Relaxed structures from a DFT study of SiN(C(CH3)(NCH(CH3)2))(CH(CH3)2) adsorbed on Co/Si-terminated CoSi(100)

They can include metastable forms and reference structures, such as a clean host or a free molecule. Learned potentials proposed many of the starting structures, and made any amorphous part.

A slab (C8Co64H17N2Si65), relaxed in rev-vdW-DF2 with the first 64 atoms held:
156
Lattice="12.4992 0 0 0 12.4992 0 0 0 25" pbc="T T F"
Co 0 2.219 6
Co 6.25 2.219 6
Co 3.125 5.344 6
Co 9.374 5.344 6
Co 0 8.469 6
Co 6.25 8.469 6
Co 3.125 11.594 6
Co 9.374 11.594 6
Si 0.983 0 6.055
Si 7.232 0 6.055
Si 4.107 3.125 6.055
Si 10.357 3.125 6.055
Si 0.983 6.25 6.055
Si 7.232 6.25 6.055
Si 4.107 9.374 6.055
Si 10.357 9.374 6.055
Si 4.687 0.58 6.874
Si 10.937 0.58 6.874
Co 2.468 1.562 6.929
Co 8.718 1.562 6.929
Si 1.562 3.704 6.874
Si 7.812 3.704 6.874
Co 5.593 4.687 6.929
Co 11.842 4.687 6.929
Si 4.687 6.829 6.874
Si 10.937 6.829 6.874
Co 2.468 7.812 6.929
Co 8.718 7.812 6.929
Si 1.562 9.954 6.874
Si 7.812 9.954 6.874
Co 5.593 10.937 6.929
Co 11.842 10.937 6.929
Co 4.687 2.468 8.21
Co 10.937 2.468 8.21
Co 1.562 5.593 8.21
Co 7.812 5.593 8.21
Co 4.687 8.718 8.21
Co 10.937 8.718 8.21
Co 1.562 11.842 8.21
Co 7.812 11.842 8.21
Si 0.58 1.562 8.264
Si 6.829 1.562 8.264
Si 3.704 4.687 8.264
Si 9.954 4.687 8.264
Si 0.58 7.812 8.264
Si 6.829 7.812 8.264
Si 3.704 10.937 8.264
Si 9.954 10.937 8.264
Co 5.344 0 9.139
Co 11.594 0 9.139
Si 3.125 0.983 9.084
Si 9.374 0.983 9.084
Co 2.219 3.125 9.139
Co 8.469 3.125 9.139
Si 0 4.107 9.084
Si 6.25 4.107 9.084
Co 5.344 6.25 9.139
Co 11.594 6.25 9.139
Si 3.125 7.232 9.084
Si 9.374 7.232 9.084
Co 2.219 9.374 9.139
Co 8.469 9.374 9.139
Si 0 10.357 9.084
Si 6.25 10.357 9.084
Co 0.013 2.214 10.425
Co 6.268 2.228 10.43
Co 3.146 5.342 10.426
Co 9.395 5.337 10.435
Co 0.01 8.463 10.42
Co 6.238 8.468 10.4
Co 3.132 11.599 10.426
Co 9.382 11.579 10.425
Si 0.977 0.003 10.496
Si 4.117 3.135 10.498
Si 10.363 3.119 10.499
Si 0.986 6.245 10.491
Si 7.247 6.231 10.499
Si 4.093 9.399 10.468
Si 10.353 9.364 10.498
Si 7.231 12.493 10.494
Si 4.689 0.582 11.305
Si 10.941 0.557 11.303
Co 2.485 1.54 11.31
Co 8.74 1.52 11.307
Si 1.577 3.692 11.298
Si 7.838 3.684 11.306
Co 11.88 4.65 11.312
Si 4.684 6.817 11.328
Si 10.96 6.812 11.295
Co 2.474 7.797 11.296
Co 8.736 7.771 11.346
Si 1.555 9.953 11.3
Si 7.825 9.95 11.303
Co 5.599 10.93 11.308
Co 11.849 10.903 11.317
Co 5.616 4.708 11.355
Co 4.743 2.501 12.615
Co 10.994 2.47 12.615
Co 1.647 5.62 12.612
Si 6.705 7.922 12.59
Co 10.979 8.728 12.617
Co 4.646 8.769 12.578
Co 7.841 11.833 12.62
Co 1.6 11.872 12.612
Co 7.904 5.574 12.656
Si 6.872 1.527 12.837
Si 3.78 4.696 12.823
Si 0.617 7.814 12.839
Si 0.62 1.544 12.87
Si 10.03 4.643 12.88
Si 3.72 10.95 12.856
Si 9.951 10.87 12.868
Co 8.482 3.043 13.405
Co 2.233 3.094 13.396
Co 11.656 6.178 13.389
Si 3.177 7.232 13.45
Co 2.196 9.35 13.414
Co 11.574 12.432 13.405
Co 5.324 12.473 13.423
Si 9.471 0.917 13.468
Si 3.215 0.967 13.481
Si 6.373 4.01 13.472
Si 0.128 4.06 13.478
Si 9.605 7.15 13.527
Co 8.339 9.25 13.488
Si 0.088 10.32 13.483
Si 6.272 10.356 13.502
Co 5.461 6.194 13.689
Si 7.532 7.045 14.533
H 3.441 4.97 15.142
N 5.153 5.958 15.706
H 9.027 9.13 15.98
H 4.937 3.273 16.052
C 3.929 5.195 16.102
N 7.148 7.022 16.256
H 9.916 6.689 16.423
H 2.775 7.016 16.391
C 5.987 6.382 16.632
H 3.283 3.226 16.688
C 4.217 3.81 16.69
H 1.906 5.514 16.765
H 7.549 9.659 16.825
C 2.879 6.022 16.854
C 8.456 9.045 16.922
C 8.108 7.591 17.247
C 9.351 6.707 17.368
H 9.079 5.671 17.62
H 4.607 3.816 17.717
H 9.081 9.461 17.726
H 3.086 6.164 17.923
C 5.765 6.222 18.115
H 10.018 7.095 18.152
H 7.6 7.603 18.218
H 4.901 5.603 18.337
H 6.644 5.763 18.589
H 5.602 7.205 18.584

A slab (C8Co64H17N2Si65), relaxed in rev-vdW-DF2 with the first 64 atoms held:
156
Lattice="12.4992 0 0 0 12.4992 0 0 0 25" pbc="T T F"
Co 0 2.219 6
Co 6.25 2.219 6
Co 3.125 5.344 6
Co 9.374 5.344 6
Co 0 8.469 6
Co 6.25 8.469 6
Co 3.125 11.594 6
Co 9.374 11.594 6
Si 0.983 0 6.055
Si 7.232 0 6.055
Si 4.107 3.125 6.055
Si 10.357 3.125 6.055
Si 0.983 6.25 6.055
Si 7.232 6.25 6.055
Si 4.107 9.374 6.055
Si 10.357 9.374 6.055
Si 4.687 0.58 6.874
Si 10.937 0.58 6.874
Co 2.468 1.562 6.929
Co 8.718 1.562 6.929
Si 1.562 3.704 6.874
Si 7.812 3.704 6.874
Co 5.593 4.687 6.929
Co 11.842 4.687 6.929
Si 4.687 6.829 6.874
Si 10.937 6.829 6.874
Co 2.468 7.812 6.929
Co 8.718 7.812 6.929
Si 1.562 9.954 6.874
Si 7.812 9.954 6.874
Co 5.593 10.937 6.929
Co 11.842 10.937 6.929
Co 4.687 2.468 8.21
Co 10.937 2.468 8.21
Co 1.562 5.593 8.21
Co 7.812 5.593 8.21
Co 4.687 8.718 8.21
Co 10.937 8.718 8.21
Co 1.562 11.842 8.21
Co 7.812 11.842 8.21
Si 0.58 1.562 8.264
Si 6.829 1.562 8.264
Si 3.704 4.687 8.264
Si 9.954 4.687 8.264
Si 0.58 7.812 8.264
Si 6.829 7.812 8.264
Si 3.704 10.937 8.264
Si 9.954 10.937 8.264
Co 5.344 0 9.139
Co 11.594 0 9.139
Si 3.125 0.983 9.084
Si 9.374 0.983 9.084
Co 2.219 3.125 9.139
Co 8.469 3.125 9.139
Si 0 4.107 9.084
Si 6.25 4.107 9.084
Co 5.344 6.25 9.139
Co 11.594 6.25 9.139
Si 3.125 7.232 9.084
Si 9.374 7.232 9.084
Co 2.219 9.374 9.139
Co 8.469 9.374 9.139
Si 0 10.357 9.084
Si 6.25 10.357 9.084
Co 0.013 2.214 10.425
Co 6.268 2.227 10.43
Co 3.146 5.343 10.427
Co 9.395 5.337 10.434
Co 0.01 8.463 10.42
Co 6.239 8.468 10.401
Co 3.132 11.599 10.426
Co 9.382 11.579 10.425
Si 0.977 0.003 10.496
Si 4.117 3.135 10.499
Si 10.363 3.119 10.499
Si 0.986 6.245 10.491
Si 7.247 6.231 10.498
Si 4.093 9.399 10.468
Si 10.352 9.364 10.498
Si 7.231 12.493 10.494
Si 4.689 0.582 11.305
Si 10.941 0.557 11.303
Co 2.485 1.54 11.31
Co 8.739 1.52 11.307
Si 1.577 3.692 11.298
Si 7.837 3.684 11.306
Co 11.88 4.65 11.312
Si 4.685 6.818 11.328
Si 10.96 6.812 11.294
Co 2.474 7.798 11.296
Co 8.735 7.771 11.346
Si 7.824 9.949 11.305
Si 1.555 9.954 11.3
Co 5.6 10.93 11.309
Co 11.849 10.903 11.317
Co 5.616 4.709 11.355
Co 4.742 2.501 12.615
Co 10.994 2.47 12.615
Co 1.646 5.62 12.611
Si 6.706 7.921 12.594
Co 10.978 8.729 12.617
Co 4.647 8.769 12.578
Co 7.841 11.833 12.621
Co 1.6 11.872 12.612
Co 7.902 5.574 12.653
Si 6.872 1.527 12.837
Si 3.779 4.695 12.823
Si 0.617 7.815 12.84
Si 0.619 1.544 12.87
Si 10.029 4.643 12.878
Si 3.721 10.949 12.856
Si 9.95 10.869 12.868
Co 8.482 3.044 13.405
Co 2.232 3.093 13.396
Co 11.655 6.178 13.388
Si 3.176 7.234 13.447
Co 2.196 9.351 13.413
Co 11.573 12.432 13.405
Co 5.325 12.472 13.423
Si 9.47 0.918 13.468
Si 3.215 0.966 13.481
Si 6.373 4.011 13.473
Si 0.127 4.06 13.478
Si 9.602 7.149 13.523
Co 8.338 9.248 13.491
Si 0.087 10.32 13.483
Si 6.274 10.356 13.506
Co 5.458 6.197 13.692
Si 7.534 7.03 14.538
H 3.389 5.051 15.14
N 5.151 5.945 15.707
H 4.81 3.275 16.035
C 3.891 5.24 16.099
H 9.283 8.85 16.074
N 7.187 6.925 16.267
H 9.901 6.308 16.358
H 2.83 7.114 16.408
H 3.146 3.295 16.645
C 6.009 6.312 16.635
C 4.107 3.835 16.671
H 1.891 5.654 16.781
C 2.888 6.113 16.864
H 7.854 9.475 16.936
C 8.699 8.775 17.005
C 9.36 6.338 17.318
C 8.211 7.348 17.265
H 8.988 5.323 17.526
H 4.479 3.806 17.704
H 9.352 9.092 17.833
H 3.111 6.239 17.933
C 5.794 6.118 18.115
H 10.079 6.617 18.103
H 7.721 7.363 18.245
H 4.885 5.567 18.331
H 6.638 5.57 18.559
H 5.723 7.094 18.619

A slab (C8Co64H17N2Si65), relaxed in rev-vdW-DF2 with the first 64 atoms held:
156
Lattice="12.4992 0 0 0 12.4992 0 0 0 25" pbc="T T F"
Co 0 2.219 6
Co 6.25 2.219 6
Co 3.125 5.344 6
Co 9.374 5.344 6
Co 0 8.469 6
Co 6.25 8.469 6
Co 3.125 11.594 6
Co 9.374 11.594 6
Si 0.983 0 6.055
Si 7.232 0 6.055
Si 4.107 3.125 6.055
Si 10.357 3.125 6.055
Si 0.983 6.25 6.055
Si 7.232 6.25 6.055
Si 4.107 9.374 6.055
Si 10.357 9.374 6.055
Si 4.687 0.58 6.874
Si 10.937 0.58 6.874
Co 2.468 1.562 6.929
Co 8.718 1.562 6.929
Si 1.562 3.704 6.874
Si 7.812 3.704 6.874
Co 5.593 4.687 6.929
Co 11.842 4.687 6.929
Si 4.687 6.829 6.874
Si 10.937 6.829 6.874
Co 2.468 7.812 6.929
Co 8.718 7.812 6.929
Si 1.562 9.954 6.874
Si 7.812 9.954 6.874
Co 5.593 10.937 6.929
Co 11.842 10.937 6.929
Co 4.687 2.468 8.21
Co 10.937 2.468 8.21
Co 1.562 5.593 8.21
Co 7.812 5.593 8.21
Co 4.687 8.718 8.21
Co 10.937 8.718 8.21
Co 1.562 11.842 8.21
Co 7.812 11.842 8.21
Si 0.58 1.562 8.264
Si 6.829 1.562 8.264
Si 3.704 4.687 8.264
Si 9.954 4.687 8.264
Si 0.58 7.812 8.264
Si 6.829 7.812 8.264
Si 3.704 10.937 8.264
Si 9.954 10.937 8.264
Co 5.344 0 9.139
Co 11.594 0 9.139
Si 3.125 0.983 9.084
Si 9.374 0.983 9.084
Co 2.219 3.125 9.139
Co 8.469 3.125 9.139
Si 0 4.107 9.084
Si 6.25 4.107 9.084
Co 5.344 6.25 9.139
Co 11.594 6.25 9.139
Si 3.125 7.232 9.084
Si 9.374 7.232 9.084
Co 2.219 9.374 9.139
Co 8.469 9.374 9.139
Si 0 10.357 9.084
Si 6.25 10.357 9.084
Co 0.021 2.204 10.416
Co 6.268 2.222 10.422
Co 3.139 5.342 10.421
Co 9.382 5.34 10.408
Co 0.006 8.472 10.425
Co 6.261 8.466 10.432
Co 3.139 11.595 10.428
Co 9.381 11.595 10.429
Si 7.235 0.007 10.515
Si 4.124 3.116 10.496
Si 10.37 3.103 10.466
Si 0.988 6.264 10.477
Si 7.223 6.26 10.477
Si 4.107 9.376 10.493
Si 10.349 9.371 10.505
Si 0.984 12.496 10.495
Si 4.709 0.58 11.308
Si 10.932 0.554 11.315
Co 2.503 1.536 11.309
Si 1.571 3.688 11.289
Si 7.82 3.685 11.298
Co 11.893 4.658 11.275
Si 4.698 6.825 11.322
Si 10.936 6.823 11.302
Co 2.474 7.801 11.306
Co 8.724 7.779 11.334
Si 7.818 9.947 11.311
Si 1.561 9.951 11.306
Co 5.609 10.912 11.317
Co 11.85 10.907 11.319
Co 8.721 1.566 11.353
Co 5.611 4.668 11.363
Co 4.776 2.502 12.64
Co 10.996 2.467 12.578
Si 10.049 4.633 12.646
Co 1.594 5.625 12.591
Co 7.82 5.566 12.588
Co 4.719 8.743 12.614
Co 10.969 8.716 12.621
Co 1.609 11.87 12.615
Co 7.869 11.867 12.64
Si 3.688 4.684 12.714
Si 0.614 1.546 12.837
Si 3.737 10.926 12.849
Si 0.596 7.793 12.87
Si 6.826 7.776 12.855
Si 9.983 10.911 12.872
Si 6.915 1.569 12.96
Co 2.221 3.075 13.391
Co 11.582 6.154 13.398
Co 2.199 9.345 13.417
Co 8.447 9.307 13.414
Co 5.352 12.456 13.404
Co 11.581 12.452 13.423
Si 3.233 0.946 13.461
Si 9.467 0.997 13.54
Co 8.533 3.174 13.51
Si 0.11 4.054 13.468
Co 5.259 6.206 13.52
Si 3.173 7.228 13.469
Si 9.454 7.155 13.525
Si 0.084 10.321 13.481
Si 6.346 10.319 13.471
Si 6.366 4.053 13.578
Si 8.658 5.091 14.737
H 4.296 3.279 15.056
N 5.584 4.883 15.106
H 2.865 5.309 15.699
C 4.606 3.986 15.847
C 6.219 5.848 15.881
N 7.558 5.832 16.022
H 9.509 8.025 16.205
H 4.386 6.877 16.324
H 7.817 8.557 16.282
C 3.322 4.597 16.401
H 6.259 2.701 16.451
H 2.599 3.777 16.541
C 5.39 6.771 16.739
H 5.845 7.77 16.766
C 8.602 8.009 16.826
C 5.381 3.194 16.896
H 10.182 5.702 16.955
C 8.187 6.572 17.158
H 4.729 2.417 17.323
H 3.458 5.084 17.377
H 5.724 3.838 17.723
C 9.37 5.765 17.696
H 5.312 6.409 17.78
H 8.82 8.551 17.759
H 9.068 4.744 17.967
H 7.431 6.606 17.955
H 9.769 6.264 18.591

A slab (C8Co64H17N2Si65), relaxed in rev-vdW-DF2 with the first 64 atoms held:
156
Lattice="12.4992 0 0 0 12.4992 0 0 0 25" pbc="T T F"
Co 0 2.219 6
Co 6.25 2.219 6
Co 3.125 5.344 6
Co 9.374 5.344 6
Co 0 8.469 6
Co 6.25 8.469 6
Co 3.125 11.594 6
Co 9.374 11.594 6
Si 0.983 0 6.055
Si 7.232 0 6.055
Si 4.107 3.125 6.055
Si 10.357 3.125 6.055
Si 0.983 6.25 6.055
Si 7.232 6.25 6.055
Si 4.107 9.374 6.055
Si 10.357 9.374 6.055
Si 4.687 0.58 6.874
Si 10.937 0.58 6.874
Co 2.468 1.562 6.929
Co 8.718 1.562 6.929
Si 1.562 3.704 6.874
Si 7.812 3.704 6.874
Co 5.593 4.687 6.929
Co 11.842 4.687 6.929
Si 4.687 6.829 6.874
Si 10.937 6.829 6.874
Co 2.468 7.812 6.929
Co 8.718 7.812 6.929
Si 1.562 9.954 6.874
Si 7.812 9.954 6.874
Co 5.593 10.937 6.929
Co 11.842 10.937 6.929
Co 4.687 2.468 8.21
Co 10.937 2.468 8.21
Co 1.562 5.593 8.21
Co 7.812 5.593 8.21
Co 4.687 8.718 8.21
Co 10.937 8.718 8.21
Co 1.562 11.842 8.21
Co 7.812 11.842 8.21
Si 0.58 1.562 8.264
Si 6.829 1.562 8.264
Si 3.704 4.687 8.264
Si 9.954 4.687 8.264
Si 0.58 7.812 8.264
Si 6.829 7.812 8.264
Si 3.704 10.937 8.264
Si 9.954 10.937 8.264
Co 5.344 0 9.139
Co 11.594 0 9.139
Si 3.125 0.983 9.084
Si 9.374 0.983 9.084
Co 2.219 3.125 9.139
Co 8.469 3.125 9.139
Si 0 4.107 9.084
Si 6.25 4.107 9.084
Co 5.344 6.25 9.139
Co 11.594 6.25 9.139
Si 3.125 7.232 9.084
Si 9.374 7.232 9.084
Co 2.219 9.374 9.139
Co 8.469 9.374 9.139
Si 0 10.357 9.084
Si 6.25 10.357 9.084
Co 0.019 2.228 10.43
Co 6.263 2.214 10.425
Co 3.146 5.337 10.435
Co 9.396 5.342 10.426
Co 6.26 8.463 10.42
Co 12.488 8.468 10.4
Co 3.133 11.579 10.425
Co 9.382 11.599 10.426
Si 7.227 0.003 10.496
Si 4.114 3.119 10.499
Si 10.366 3.135 10.498
Si 0.997 6.231 10.499
Si 7.236 6.245 10.491
Si 4.103 9.364 10.498
Si 10.342 9.399 10.468
Si 0.982 12.493 10.494
Si 4.692 0.557 11.303
Si 10.938 0.582 11.305
Co 2.49 1.52 11.307
Co 8.735 1.54 11.31
Si 1.588 3.684 11.306
Si 7.826 3.692 11.298
Co 5.631 4.65 11.312
Si 4.711 6.812 11.294
Si 10.934 6.817 11.328
Co 2.486 7.771 11.346
Co 8.723 7.797 11.296
Si 1.575 9.95 11.304
Si 7.804 9.953 11.3
Co 5.599 10.903 11.317
Co 11.849 10.93 11.309
Co 11.866 4.708 11.355
Co 4.745 2.47 12.615
Co 10.992 2.501 12.615
Co 7.896 5.62 12.612
Si 0.455 7.922 12.591
Co 4.729 8.729 12.617
Co 10.896 8.769 12.578
Co 1.591 11.833 12.62
Co 7.85 11.872 12.612
Co 1.654 5.574 12.656
Si 0.623 1.527 12.837
Si 10.029 4.696 12.823
Si 6.867 7.814 12.84
Si 6.87 1.544 12.87
Si 3.78 4.643 12.88
Si 3.701 10.87 12.868
Si 9.97 10.95 12.856
Co 2.233 3.044 13.405
Co 8.482 3.094 13.396
Co 5.406 6.178 13.389
Si 9.427 7.233 13.449
Co 8.445 9.35 13.414
Co 5.324 12.432 13.405
Co 11.574 12.473 13.423
Si 3.221 0.917 13.468
Si 9.465 0.967 13.481
Si 0.124 4.01 13.472
Si 6.378 4.06 13.478
Si 3.355 7.149 13.525
Co 2.089 9.249 13.489
Si 6.337 10.32 13.483
Si 0.023 10.356 13.503
Co 11.71 6.195 13.689
Si 1.283 7.042 14.534
H 9.682 4.982 15.141
N 11.403 5.955 15.706
H 11.164 3.272 16.048
H 2.832 9.074 16.003
C 10.172 5.202 16.101
N 0.907 7.002 16.259
H 3.666 6.608 16.409
H 9.033 7.032 16.392
C 12.242 6.367 16.633
H 9.509 3.237 16.682
C 10.448 3.813 16.686
H 8.152 5.537 16.765
C 9.13 6.037 16.854
C 2.259 8.99 16.942
H 1.364 9.622 16.853
C 1.882 7.54 17.252
C 3.107 6.629 17.358
H 2.814 5.596 17.599
H 10.836 3.813 17.714
H 2.891 9.385 17.751
H 9.338 6.176 17.924
C 12.021 6.2 18.115
H 3.786 6.994 18.142
H 1.378 7.551 18.225
H 11.145 5.598 18.336
H 0.393 5.719 18.583
H 11.881 7.183 18.592
